Relaxed surfaces of Ag2UW2O10 (Pnma)

Miller indices refer to the conventional cell with roughly a = 8.6 Å, b = 7.6 Å, c = 12.5 Å. A slab's termination, or an adsorbate's site, needn't be the most stable one. Unless it was free, the lattice is the bulk crystal's, which may come from another functional.

A (001) slab with H added as an adsorbate (8 Ag, 1 H, 40 O, 4 U and 8 W atoms, net moment 1 μB), relaxed in r2SCAN with the first 19 atoms held:
61
Lattice="7.5691 0 0 0 8.6525 0 0 0 26.9184" pbc="T T F"
O 0.18 1.609 6.286
O 3.593 1.609 6.288
Ag 5.677 7.301 6.964
Ag 1.883 6.844 7.135
O 1.891 4.541 7.225
O 5.668 5.052 7.275
W 0.005 1.305 7.943
W 3.766 1.303 7.946
O 5.672 1.181 8.039
O 0.151 8.082 7.971
O 3.629 8.08 7.972
O 1.887 1.605 8.472
O 3.976 3.063 8.745
O 7.368 3.066 8.737
U 1.886 4.119 8.993
U 5.67 4.606 9.043
O 3.582 5.653 9.248
O 0.189 5.653 9.251
O 5.67 7.063 9.739
O 1.885 7.488 10.07
W 3.772 7.39 10.153
W 7.568 7.39 10.154
O 3.933 0.557 10.258
O 7.403 0.556 10.258
O 1.886 3.84 10.786
O 5.673 4.246 10.805
Ag 5.67 1.601 11.443
Ag 1.886 1.488 11.49
O 3.836 6.838 11.81
O 7.505 6.84 11.812
O 3.85 2.56 12.612
O 7.492 2.559 12.611
Ag 1.887 5.803 12.879
Ag 5.672 6.083 13.075
O 5.672 8.62 13.475
O 1.887 8.197 13.626
O 3.942 4.908 14.196
O 7.4 4.907 14.193
W 3.775 3.087 14.27
W 7.563 3.086 14.269
O 1.886 3.18 14.365
O 5.67 2.761 14.689
O 0.181 1.349 15.18
O 3.593 1.348 15.18
U 5.671 0.257 15.302
U 1.889 8.479 15.412
O 3.989 7.407 15.635
O 7.359 7.409 15.642
O 1.89 5.958 15.957
O 5.675 5.536 16.373
O 0.141 3.783 16.482
O 3.637 3.781 16.482
W 0.008 5.658 16.464
W 3.775 5.654 16.462
O 1.896 0.229 17.186
Ag 1.88 2.54 17.27
O 5.67 0.68 17.416
Ag 5.675 2.934 17.418
O 0.158 6.013 18.119
O 3.623 6.015 18.117
H 5.623 0.106 18.189

A (001) slab with H added as an adsorbate (8 Ag, 1 H, 40 O, 4 U and 8 W atoms, net moment 1 μB), relaxed in r2SCAN with the first 19 atoms held:
61
Lattice="7.5691 0 0 0 8.6525 0 0 0 26.9184" pbc="T T F"
O 0.18 1.609 6.286
O 3.593 1.609 6.288
Ag 5.677 7.301 6.964
Ag 1.883 6.844 7.135
O 1.891 4.541 7.225
O 5.668 5.052 7.275
W 0.005 1.305 7.943
W 3.766 1.303 7.946
O 5.672 1.181 8.039
O 0.151 8.082 7.971
O 3.629 8.08 7.972
O 1.887 1.605 8.472
O 3.976 3.063 8.745
O 7.368 3.066 8.737
U 1.886 4.119 8.993
U 5.67 4.606 9.043
O 3.582 5.653 9.248
O 0.189 5.653 9.251
O 5.67 7.063 9.739
O 1.887 7.486 10.082
W 3.774 7.389 10.161
W 7.566 7.393 10.152
O 3.938 0.555 10.27
O 7.398 0.559 10.258
O 1.886 3.847 10.791
O 5.674 4.255 10.806
Ag 5.672 1.663 11.408
Ag 1.879 1.492 11.525
O 3.857 6.819 11.811
O 7.484 6.833 11.802
O 3.886 2.624 12.61
O 7.471 2.591 12.602
Ag 1.858 5.708 12.814
Ag 5.685 6.065 13.053
O 1.864 8.055 13.58
O 5.729 8.588 13.551
W 3.726 3.032 14.3
W 7.523 3.072 14.28
O 1.892 3.326 14.262
O 7.325 4.91 14.284
O 4.07 4.934 14.387
O 5.665 2.727 14.679
O 3.521 1.332 15.074
O 0.294 1.368 15.114
U 5.71 0.299 15.334
U 1.89 8.353 15.381
O 4.079 7.29 15.626
O 7.313 7.306 15.747
O 1.938 5.845 15.824
W 3.954 5.54 16.314
O 3.629 3.677 16.448
W 0.19 5.6 16.449
O 0.151 3.709 16.466
O 5.715 5.435 16.7
O 5.659 0.732 17.126
O 1.941 0.12 17.168
Ag 1.872 2.421 17.26
Ag 5.749 2.908 17.522
O 3.349 5.912 18.036
O 0.541 5.885 18.109
H 2.416 6.039 18.303

A (001) slab with H added as an adsorbate (8 Ag, 1 H, 40 O, 4 U and 8 W atoms, net moment 1 μB), relaxed in r2SCAN with the first 19 atoms held:
61
Lattice="7.5691 0 0 0 8.6525 0 0 0 26.9184" pbc="T T F"
O 0.18 1.609 6.286
O 3.593 1.609 6.288
Ag 5.677 7.301 6.964
Ag 1.883 6.844 7.135
O 1.891 4.541 7.225
O 5.668 5.052 7.275
W 0.005 1.305 7.943
W 3.766 1.303 7.946
O 5.672 1.181 8.039
O 0.151 8.082 7.971
O 3.629 8.08 7.972
O 1.887 1.605 8.472
O 3.976 3.063 8.745
O 7.368 3.066 8.737
U 1.886 4.119 8.993
U 5.67 4.606 9.043
O 3.582 5.653 9.248
O 0.189 5.653 9.251
O 5.67 7.063 9.739
W 3.775 7.4 10.148
W 7.565 7.399 10.149
O 1.885 7.495 10.083
O 3.957 0.561 10.249
O 7.38 0.56 10.249
O 1.885 3.766 10.767
O 5.673 4.255 10.811
Ag 5.67 1.718 11.367
Ag 1.881 1.424 11.62
O 3.86 6.863 11.812
O 7.481 6.863 11.812
O 3.893 2.644 12.634
O 7.446 2.628 12.64
Ag 1.884 6.004 12.978
Ag 5.668 6.07 13.022
O 1.873 8.414 13.439
O 5.679 0.063 13.596
O 3.966 4.991 14.222
O 7.365 4.986 14.205
W 3.773 3.172 14.283
W 7.56 3.171 14.286
O 1.884 3.285 14.345
O 5.667 2.825 14.737
O 0.209 1.443 15.215
O 3.565 1.445 15.198
U 1.885 8.554 15.308
U 5.668 0.372 15.368
O 3.952 7.495 15.589
O 7.374 7.494 15.614
O 1.882 6.024 15.878
O 5.667 5.667 16.444
O 0.139 3.881 16.493
O 3.625 3.891 16.513
W 0.015 5.756 16.459
W 3.762 5.758 16.452
O 5.647 0.768 17.148
Ag 1.876 2.595 17.295
O 1.903 0.303 17.409
Ag 5.674 3.04 17.435
O 0.254 6.123 18.101
O 3.505 6.194 18.081
H 2.3 8.39 18.088

A (001) slab (8 Ag, 40 O, 4 U and 8 W atoms), relaxed in r2SCAN with the first 19 atoms held:
60
Lattice="7.5691 0 0 0 8.6525 0 0 0 26.9184" pbc="T T F"
O 0.18 1.609 6.286
O 3.593 1.609 6.288
Ag 5.677 7.301 6.964
Ag 1.883 6.844 7.135
O 1.891 4.541 7.225
O 5.668 5.052 7.275
W 0.005 1.305 7.943
W 3.766 1.303 7.946
O 5.672 1.181 8.039
O 0.151 8.082 7.971
O 3.629 8.08 7.972
O 1.887 1.605 8.472
O 3.976 3.063 8.745
O 7.368 3.066 8.737
U 1.886 4.119 8.993
U 5.67 4.606 9.043
O 3.582 5.653 9.248
O 0.189 5.653 9.251
O 5.67 7.063 9.739
O 1.885 7.485 10.082
W 3.773 7.392 10.156
W 7.565 7.392 10.157
O 3.94 0.558 10.253
O 7.397 0.558 10.254
O 1.886 3.835 10.783
O 5.672 4.247 10.808
Ag 5.67 1.68 11.373
Ag 1.885 1.475 11.513
O 3.856 6.851 11.814
O 7.485 6.852 11.816
O 3.856 2.529 12.601
O 7.483 2.53 12.599
Ag 1.887 5.806 12.902
Ag 5.672 6.019 13.05
O 1.886 8.168 13.633
O 5.672 8.584 13.605
O 3.939 4.895 14.158
O 7.402 4.895 14.158
W 3.77 3.077 14.257
W 7.563 3.076 14.256
O 1.884 3.169 14.328
O 5.669 2.749 14.674
O 0.191 1.337 15.161
O 3.581 1.336 15.164
U 5.67 0.296 15.37
U 1.888 8.452 15.423
O 3.982 7.398 15.672
O 7.364 7.401 15.682
O 1.89 5.945 15.947
O 0.151 3.766 16.439
O 3.624 3.764 16.436
O 5.675 5.506 16.374
W 0.013 5.642 16.471
W 3.777 5.639 16.469
O 5.669 0.745 17.137
O 1.893 0.226 17.188
Ag 1.882 2.53 17.278
Ag 5.676 2.992 17.451
O 0.18 5.941 18.131
O 3.603 5.942 18.128

A (001) slab (8 Ag, 40 O, 4 U and 8 W atoms), relaxed in r2SCAN:
60
Lattice="7.5691 0 0 0 8.6525 0 0 0 29.3667" pbc="T T F"
Ag 5.677 1.587 8.105
Ag 1.892 1.384 8.452
O 3.817 2.613 8.86
O 7.536 2.613 8.86
O 5.677 8.639 9.729
O 1.892 8.215 9.757
O 4.045 4.871 10.519
O 7.308 4.871 10.519
W 0.003 3.112 10.588
W 3.781 3.112 10.588
O 1.892 3.205 10.637
O 5.677 2.678 10.94
O 0.197 1.305 11.403
O 3.588 1.305 11.403
U 5.677 0.211 11.54
U 1.892 8.406 11.58
O 3.969 7.345 11.736
O 7.384 7.345 11.736
O 1.892 5.895 12.191
O 5.677 5.529 12.624
W 3.789 5.62 12.603
W 7.565 5.62 12.603
O 0.147 3.756 12.706
O 3.638 3.756 12.706
O 5.677 0.399 13.347
O 1.892 8.611 13.37
Ag 1.892 2.67 13.871
Ag 5.677 2.855 14.06
O 0.107 6.124 14.273
O 3.678 6.124 14.273
O 0.107 1.798 15.093
O 3.678 1.798 15.093
Ag 5.677 7.181 15.306
Ag 1.892 6.996 15.496
O 1.892 4.285 15.997
O 5.677 4.725 16.02
O 5.677 1.202 16.742
O 0.147 8.083 16.66
O 3.638 8.083 16.66
W 3.789 1.293 16.763
W 7.565 1.293 16.763
O 1.892 1.568 17.176
O 3.969 3.019 17.631
O 7.384 3.019 17.631
U 1.892 4.08 17.786
U 5.677 4.538 17.827
O 0.197 5.631 17.964
O 3.588 5.631 17.964
O 5.677 7.004 18.427
O 1.892 7.531 18.729
O 4.045 0.544 18.848
O 7.308 0.544 18.848
W 0.003 7.438 18.779
W 3.781 7.438 18.779
O 1.892 3.889 19.61
O 5.677 4.313 19.637
O 3.817 6.939 20.506
O 7.536 6.939 20.506
Ag 1.892 5.71 20.915
Ag 5.677 5.913 21.262

A (013) slab (24 Ag, 120 O, 12 U and 24 W atoms), relaxed in r2SCAN with the first 68 atoms held:
180
Lattice="8.6525 0 0 0 25.8491 0 0 0 27.6226" pbc="T T F"
Ag 1.459 6.151 11.431
Ag 2.867 19.076 11.431
O 3.013 0.11 11.859
O 1.313 13.035 11.859
O 7.339 12.814 12.147
O 5.64 25.739 12.147
O 2.739 10.98 12.388
O 1.587 23.904 12.388
O 6.81 4.532 12.568
Ag 5.785 6.774 12.575
O 6.169 17.456 12.568
Ag 7.193 19.698 12.575
O 4.371 2.522 12.679
O 4.858 9.173 12.74
O 8.607 15.446 12.679
O 8.121 22.097 12.74
W 7.349 0.478 12.886
O 0.531 0.667 12.943
W 3.022 9.118 12.93
U 0.199 11.262 12.906
W 5.63 13.402 12.886
O 3.795 13.591 12.943
W 1.304 22.043 12.93
U 4.127 24.186 12.906
Ag 1.638 2.757 13.11
O 8.345 7.07 13.121
Ag 2.689 15.681 13.11
O 4.634 19.995 13.121
O 2.484 4.939 13.317
O 1.843 17.864 13.317
O 5.559 11.701 13.714
O 7.42 24.626 13.714
O 1.313 9.419 13.826
O 7.339 9.781 13.797
O 3.013 22.344 13.826
O 5.64 22.705 13.797
O 3.093 7.499 13.908
O 1.233 20.423 13.908
O 6.81 1.336 14.306
O 6.169 14.261 14.306
Ag 5.964 3.519 14.512
O 0.307 12.13 14.502
Ag 7.015 16.443 14.512
O 4.019 25.054 14.502
O 4.858 5.609 14.679
W 3.022 5.798 14.737
U 8.453 7.938 14.716
W 5.63 10.081 14.692
O 8.121 18.533 14.679
W 1.304 18.722 14.737
U 4.525 20.863 14.716
W 7.349 23.006 14.692
O 0.045 3.753 14.943
O 3.795 10.027 14.882
O 4.281 16.678 14.943
O 0.531 22.952 14.882
Ag 2.867 12.426 15.047
Ag 1.459 25.351 15.047
O 2.484 1.744 15.055
O 1.843 14.668 15.055
O 5.913 8.22 15.234
O 7.065 21.145 15.234
O 1.313 6.386 15.476
O 3.013 19.31 15.476
O 7.339 6.165 15.764
O 5.64 19.09 15.764
Ag 5.785 0.124 16.192
Ag 7.193 13.049 16.192
Ag 3.866 1.61 7.585
Ag 0.461 14.534 7.585
O 1.701 2.237 7.735
O 4.316 3.946 7.654
O 2.626 15.162 7.735
O 0.011 16.871 7.654
O 5.734 6.47 8.447
O 7.244 19.395 8.447
O 8.363 7.974 8.611
O 4.616 20.898 8.611
O 1.823 4.733 8.934
O 2.503 17.657 8.934
W 1.28 2.987 9.249
O 8.136 3.149 9.181
U 4.088 4.873 9.189
W 3.046 15.911 9.249
O 4.842 16.073 9.181
U 0.238 17.797 9.189
W 7.097 7.079 9.445
W 5.882 20.003 9.445
O 4.785 0.812 9.499
O 8.194 13.737 9.499
Ag 1.243 9.431 9.587
Ag 3.083 22.356 9.587
O 2.504 11.433 9.746
O 1.822 24.357 9.746
O 3.116 3.02 10.147
O 1.21 15.945 10.147
O 1.237 1.204 10.205
O 5.707 3.686 10.183
O 3.09 14.128 10.205
O 7.272 16.611 10.183
O 7.782 5.637 10.308
O 5.197 18.562 10.308
O 3.92 5.88 10.689
O 6.43 8.145 10.68
O 0.406 18.804 10.689
O 6.549 21.069 10.68
Ag 5.992 10.324 10.98
W 3.028 12.483 11.031
Ag 6.987 23.248 10.98
W 1.299 25.408 11.031
U 4.567 1.651 11.108
W 7.409 3.767 11.104
O 4.852 12.212 11.112
U 8.412 14.576 11.108
W 5.57 16.691 11.104
O 8.126 25.137 11.112
O 0.579 3.694 11.347
O 8.596 10.411 11.312
O 3.747 16.619 11.347
O 4.383 23.335 11.312
O 2.462 8.383 11.434
O 1.864 21.307 11.434
O 7.061 1.97 11.628
O 5.917 14.894 11.628
O 2.735 4.306 15.994
O 1.591 17.23 15.994
O 6.19 10.817 16.189
O 6.789 23.742 16.189
O 4.906 2.581 16.275
O 0.057 8.789 16.311
O 8.073 15.506 16.275
O 4.269 21.714 16.311
W 3.082 2.509 16.518
U 0.24 4.624 16.514
O 3.8 6.988 16.511
W 1.244 15.433 16.518
U 4.086 17.549 16.514
O 0.526 19.913 16.511
W 5.625 6.717 16.592
Ag 2.661 8.876 16.642
W 7.354 19.641 16.592
Ag 1.665 21.801 16.642
O 8.246 0.396 16.933
O 2.223 11.055 16.943
O 4.733 13.32 16.933
O 2.103 23.98 16.943
O 3.456 0.638 17.314
O 0.87 13.563 17.314
O 1.381 2.589 17.439
O 5.563 5.072 17.417
O 2.945 15.514 17.439
O 7.416 17.996 17.417
O 7.442 3.255 17.476
O 5.536 16.18 17.476
O 6.149 7.767 17.877
O 6.83 20.692 17.877
Ag 7.41 9.769 18.035
Ag 5.569 22.693 18.035
O 0.459 5.463 18.124
O 3.867 18.388 18.124
W 1.556 12.121 18.177
W 2.771 25.046 18.177
U 8.415 1.403 18.433
O 3.81 3.126 18.442
W 5.607 3.289 18.374
U 4.564 14.327 18.433
O 0.516 16.051 18.442
W 7.372 16.213 18.374
O 6.149 1.543 18.689
O 6.83 14.467 18.689
O 0.289 11.226 19.011
O 4.037 24.151 19.011
O 2.918 12.73 19.175
O 1.408 25.654 19.175
O 6.027 4.038 19.888
O 6.952 16.963 19.888
O 8.642 2.329 19.969
Ag 8.192 4.666 20.038
O 4.337 15.253 19.969
Ag 4.787 17.59 20.038
